Relaxed structures: F-43m BeS(111)B on P-3m1 CaZn2P2(0001)

4 cells of BeS(111)B on 3 of CaZn2P2(0001), with [1-10] along [1-100]; the film is strained by +0.8% and +0.8% in the plane and −0.2% along its normal. The learned potential PET-MAD placed the film on the substrate, for up to three pairs of terminations. DFT then relaxed up to 6 Å on each side of the interface, with the rest of the substrate held and the rest of the film rigid, and the same atoms of each slab alone.

The interface (32 Be, 12 Ca, 24 P, 32 S and 24 Zn atoms), relaxed in r2SCAN+rVV10:
124
Lattice="0 6.9347 0 -6.0056 -3.4673 0 0 0 60.48" pbc="T T F"
Zn -4.005 -2.311 6.606
Zn -2.003 1.157 6.606
Zn -0.001 4.624 6.606
P -2.005 -1.156 6.963
P -4.006 2.311 6.963
P -0.003 2.312 6.963
Ca -4.005 0 8.875
Ca -0.001 0 8.875
Ca -2.003 3.467 8.875
P -4.004 -2.312 10.646
P -2.002 1.155 10.646
P 0 4.622 10.646
Zn -2.002 -1.156 11.342
Zn -4.004 2.312 11.342
Zn 0 2.312 11.342
Zn -4.004 -2.312 13.15
Zn -2.002 1.156 13.15
Zn 0 4.623 13.15
P -2.002 -1.156 13.855
P -4.004 2.312 13.855
P 0 2.312 13.855
Ca -4.004 0 15.641
Ca 0 0 15.641
Ca -2.002 3.467 15.641
P -4.004 -2.312 17.428
P -2.002 1.156 17.428
P 0 4.623 17.428
Zn -2.002 -1.156 18.132
Zn -4.004 2.312 18.132
Zn 0 2.312 18.132
Zn -4.004 -2.312 19.94
Zn -2.002 1.156 19.94
Zn 0 4.623 19.94
P -2.002 -1.156 20.645
P -4.004 2.312 20.645
P 0 2.312 20.645
Ca -4.004 0 22.431
Ca 0 0 22.431
Ca -2.002 3.467 22.431
P -4.004 -2.312 24.218
P -2.002 1.156 24.218
P 0 4.623 24.218
Zn -2.002 -1.156 24.922
Zn -4.004 2.312 24.922
Zn 0 2.312 24.922
Zn -4.004 -2.312 26.73
Zn -2.002 1.156 26.73
Zn 0 4.623 26.73
P -2.024 -1.168 27.434
P -3.982 2.299 27.434
P 0 2.336 27.434
Ca -0.001 0 29.032
Ca -4.005 -0.001 29.292
Ca -2.003 3.467 29.292
P -4.204 -2.426 31.048
P -1.807 1.041 31.047
P -0.002 4.85 31.047
Zn -3.721 2.156 31.918
Zn -0.011 2.636 31.917
Zn -2.281 5.608 31.918
Be -0.004 0 32.091
S -0.005 -0.001 34.185
S -3.103 1.792 34.206
S -0.008 3.354 34.206
S -2.908 5.254 34.207
Be -4.95 -1.753 34.896
Be -2.02 0.06 34.897
Be -5.055 1.691 34.895
Be -2.007 3.467 34.892
S -4.985 -1.752 36.999
S -2.004 0.03 37
S -5.038 1.721 36.998
S -2.007 3.467 37.001
Be -4.01 0 37.685
Be -0.993 1.744 37.689
Be -4.007 3.45 37.689
Be -1.022 5.207 37.689
S -4.01 0 39.793
S -1.007 1.733 39.793
S -4.01 3.467 39.793
S -1.007 5.2 39.793
Be -3.008 -1.734 40.488
Be -0.006 0 40.488
Be -3.008 1.733 40.488
Be -0.006 3.467 40.488
S -3.009 -1.734 42.596
S -0.006 0 42.596
S -3.009 1.733 42.596
S -0.006 3.467 42.596
Be -5.01 -1.734 43.291
Be -2.007 0 43.291
Be -5.01 1.733 43.291
Be -2.007 3.467 43.291
S -5.011 -1.734 45.399
S -2.008 0 45.399
S -5.011 1.733 45.399
S -2.008 3.467 45.399
Be -4.009 0 46.094
Be -1.006 1.733 46.094
Be -4.009 3.467 46.094
Be -1.006 5.201 46.094
S -4.01 0 48.202
S -1.007 1.733 48.202
S -4.01 3.467 48.202
S -1.007 5.2 48.202
Be -3.008 -1.734 48.897
Be -0.006 0 48.897
Be -3.008 1.733 48.897
Be -0.006 3.467 48.897
S -3.012 -1.733 50.998
S -0.008 -0.004 50.99
S -3.012 1.727 50.997
S -0.003 3.464 50.997
Be -2.01 3.464 51.635
Be -5.012 -1.736 51.72
Be -2.013 -0.003 51.722
Be -5.011 1.727 51.722
S -4.984 -1.682 53.822
S -2.075 -0.002 53.824
S -4.984 1.681 53.824
S -2.01 3.465 53.804
Be -0.956 1.635 53.907
Be -4.124 3.468 53.905
Be -0.956 5.296 53.906

The strained slab of F-43m BeS(111)B alone (32 Be and 32 S atoms), relaxed in r2SCAN+rVV10:
64
Lattice="0 6.9347 0 -6.0056 -3.4673 0 0 0 33.6" pbc="T T F"
Be -1.011 1.733 6.705
S -3.012 -1.734 7.121
S -0.033 0.041 7.111
S -2.965 1.734 7.111
S -0.033 3.426 7.111
Be -5.014 1.733 7.833
Be -4.892 -1.734 7.921
Be -2.072 -0.106 7.921
Be -2.072 3.573 7.921
S -5.013 1.734 9.935
S -5.012 -1.734 10.009
S -2.01 -0.001 10.009
S -2.011 3.468 10.009
Be -4.009 -0.004 10.68
Be -1.009 1.734 10.685
Be -4.009 3.472 10.68
Be -1.014 5.201 10.68
S -4.01 0 12.786
S -1.007 1.734 12.786
S -4.01 3.467 12.786
S -1.007 5.201 12.786
Be -3.009 -1.734 13.48
Be -0.006 0 13.48
Be -3.009 1.734 13.48
Be -0.006 3.467 13.48
S -3.009 -1.734 15.588
S -0.006 0 15.588
S -3.009 1.734 15.588
S -0.006 3.467 15.588
Be -5.011 -1.734 16.284
Be -2.008 0 16.284
Be -5.011 1.734 16.284
Be -2.008 3.468 16.284
S -5.011 -1.734 18.392
S -2.008 0 18.392
S -5.011 1.734 18.392
S -2.008 3.467 18.392
Be -4.01 0 19.087
Be -1.007 1.734 19.087
Be -4.01 3.467 19.087
Be -1.007 5.201 19.087
S -4.01 0 21.195
S -1.007 1.734 21.195
S -4.01 3.467 21.195
S -1.007 5.201 21.195
Be -3.009 -1.734 21.889
Be -0.006 0 21.889
Be -3.009 1.734 21.889
Be -0.006 3.467 21.889
S -3.013 -1.732 23.99
S -0.009 -0.003 23.982
S -3.013 1.728 23.99
S -0.003 3.464 23.989
Be -2.01 3.465 24.628
Be -5.012 -1.735 24.713
Be -2.014 -0.002 24.714
Be -5.011 1.728 24.714
S -4.984 -1.681 26.815
S -2.075 -0.001 26.817
S -4.984 1.682 26.816
S -2.011 3.466 26.796
Be -0.957 1.636 26.899
Be -4.124 3.468 26.898
Be -0.956 5.297 26.899

The interface (32 Be, 12 Ca, 24 P, 32 S and 24 Zn atoms), relaxed in r2SCAN+rVV10:
124
Lattice="0 6.9347 0 -6.0056 -3.4673 0 0 0 64" pbc="T T F"
Zn -4.005 -2.311 7.019
Zn -2.003 1.157 7.019
Zn -0.001 4.624 7.019
P -2.005 -1.156 7.375
P -4.006 2.311 7.375
P -0.003 2.312 7.375
Ca -4.005 0 9.287
Ca -0.001 0 9.287
Ca -2.003 3.467 9.287
P -4.004 -2.312 11.058
P -2.002 1.155 11.058
P 0 4.622 11.058
Zn -2.002 -1.156 11.754
Zn -4.004 2.312 11.754
Zn 0 2.312 11.754
Zn -4.004 -2.312 13.562
Zn -2.002 1.156 13.562
Zn 0 4.623 13.562
P -2.002 -1.156 14.267
P -4.004 2.312 14.267
P 0 2.312 14.267
Ca -4.004 0 16.053
Ca 0 0 16.053
Ca -2.002 3.467 16.053
P -4.004 -2.312 17.84
P -2.002 1.156 17.84
P 0 4.623 17.84
Zn -2.002 -1.156 18.544
Zn -4.004 2.312 18.544
Zn 0 2.312 18.544
Zn -4.004 -2.312 20.352
Zn -2.002 1.156 20.352
Zn 0 4.623 20.352
P -2.002 -1.156 21.057
P -4.004 2.312 21.057
P 0 2.312 21.057
Ca -4.004 0 22.843
Ca 0 0 22.843
Ca -2.002 3.467 22.843
P -4.004 -2.312 24.63
P -2.002 1.156 24.63
P 0 4.623 24.63
Zn -2.002 -1.156 25.335
Zn -4.004 2.312 25.335
Zn 0 2.312 25.335
Zn -4.004 -2.312 27.143
Zn -2.002 1.156 27.143
Zn 0 4.623 27.143
P -2.003 -1.155 27.83
P -4.006 2.312 27.831
P -0.003 2.312 27.831
Ca -4.021 0.009 29.638
Ca -1.991 3.475 29.636
Ca -0.004 6.918 29.636
P -4.007 -2.313 31.328
P -2.005 1.155 31.359
P -0.003 4.622 31.75
Zn -6.003 -1.212 31.971
Zn -2.061 -1.135 31.972
Zn -3.964 2.348 31.973
S -2.949 -0.589 34.507
S -0.032 1.2 34.507
S -3.04 2.832 34.507
Be -4.767 -0.939 35.317
Be -2.007 1.147 35.265
Be -4.825 3.267 35.317
Be -2.434 4.582 35.318
S -5.004 -0.566 37.342
S -5.03 2.875 37.341
S -1.992 4.599 37.342
S -2.007 1.147 37.371
Be -1.021 -0.578 38.032
Be -3.993 1.155 38.032
Be -1.006 2.863 38.032
Be -4.009 4.614 38.042
S -4.009 1.147 40.144
S -1.006 2.881 40.144
S -4.009 4.615 40.144
S -1.006 6.348 40.144
Be -3.008 -0.586 40.839
Be -0.005 1.147 40.839
Be -3.008 2.881 40.839
Be -0.005 4.615 40.839
S -3.008 -0.587 42.947
S -0.005 1.147 42.947
S -3.008 2.881 42.947
S -0.005 4.614 42.947
Be -5.01 -0.586 43.642
Be -2.007 1.147 43.642
Be -5.01 2.881 43.642
Be -2.007 4.615 43.642
S -5.01 -0.586 45.75
S -2.007 1.147 45.75
S -5.01 2.881 45.75
S -2.007 4.614 45.75
Be -4.008 1.147 46.445
Be -1.006 2.881 46.445
Be -4.008 4.615 46.445
Be -1.006 6.348 46.445
S -4.009 1.147 48.553
S -1.006 2.881 48.553
S -4.009 4.615 48.553
S -1.006 6.348 48.553
Be -3.008 -0.586 49.248
Be -0.005 1.147 49.248
Be -3.008 2.881 49.248
Be -0.005 4.615 49.248
S -3.006 -0.588 51.373
S -0.006 1.143 51.372
S -3.008 2.876 51.374
S -0.006 4.614 51.363
Be -5.011 -0.588 52.017
Be -2.007 1.144 52.005
Be -5.011 2.878 52.026
Be -2.009 4.611 52.026
S -4.998 -0.615 54.162
S -2.007 1.141 54.24
S -4.995 2.905 54.184
S -2.043 4.609 54.184
Be -4.063 1.141 54.441
Be -0.981 2.923 54.438
Be -0.983 6.295 54.445
Be -4.023 -2.307 55.173
S -4.063 -2.256 57.044

The strained slab of F-43m BeS(111)B alone (32 Be and 32 S atoms), relaxed in r2SCAN+rVV10:
64
Lattice="0 6.9347 0 -6.0056 -3.4673 0 0 0 35.84" pbc="T T F"
S -3.003 -0.575 6.64
S -0.024 1.144 6.64
S -3.002 2.864 6.64
Be -2.01 1.145 7.408
Be -4.79 -0.974 7.46
Be -4.79 3.262 7.46
Be -2.453 4.612 7.46
S -5.021 -0.573 9.491
S -2.009 1.145 9.523
S -5.021 2.862 9.491
S -1.99 4.612 9.491
Be -1.018 -0.57 10.182
Be -3.989 1.145 10.182
Be -1.018 2.86 10.182
Be -4.011 4.612 10.197
S -4.009 1.145 12.295
S -1.006 2.878 12.295
S -4.009 4.612 12.295
S -1.006 6.346 12.295
Be -3.008 -0.589 12.99
Be -0.005 1.145 12.99
Be -3.008 2.879 12.99
Be -0.005 4.612 12.99
S -3.008 -0.589 15.098
S -0.005 1.145 15.098
S -3.008 2.879 15.098
S -0.005 4.612 15.098
Be -5.01 -0.589 15.793
Be -2.007 1.145 15.793
Be -5.01 2.879 15.793
Be -2.007 4.612 15.793
S -5.01 -0.589 17.901
S -2.007 1.145 17.901
S -5.01 2.878 17.901
S -2.007 4.612 17.901
Be -4.009 1.145 18.596
Be -1.006 2.879 18.596
Be -4.009 4.612 18.596
Be -1.006 6.346 18.596
S -4.009 1.145 20.704
S -1.006 2.878 20.704
S -4.009 4.612 20.704
S -1.006 6.346 20.704
Be -3.008 -0.589 21.399
Be -0.005 1.145 21.399
Be -3.008 2.879 21.399
Be -0.005 4.612 21.399
S -3.006 -0.591 23.524
S -0.007 1.141 23.524
S -3.009 2.874 23.526
S -0.007 4.612 23.515
Be -5.011 -0.59 24.168
Be -2.007 1.142 24.157
Be -5.011 2.876 24.178
Be -2.009 4.609 24.177
S -4.998 -0.617 26.313
S -4.995 2.902 26.335
S -2.043 4.607 26.335
S -2.007 1.138 26.392
Be -4.063 1.139 26.593
Be -0.981 2.921 26.59
Be -0.983 6.293 26.597
Be -4.023 -2.31 27.325
S -4.063 -2.258 29.196
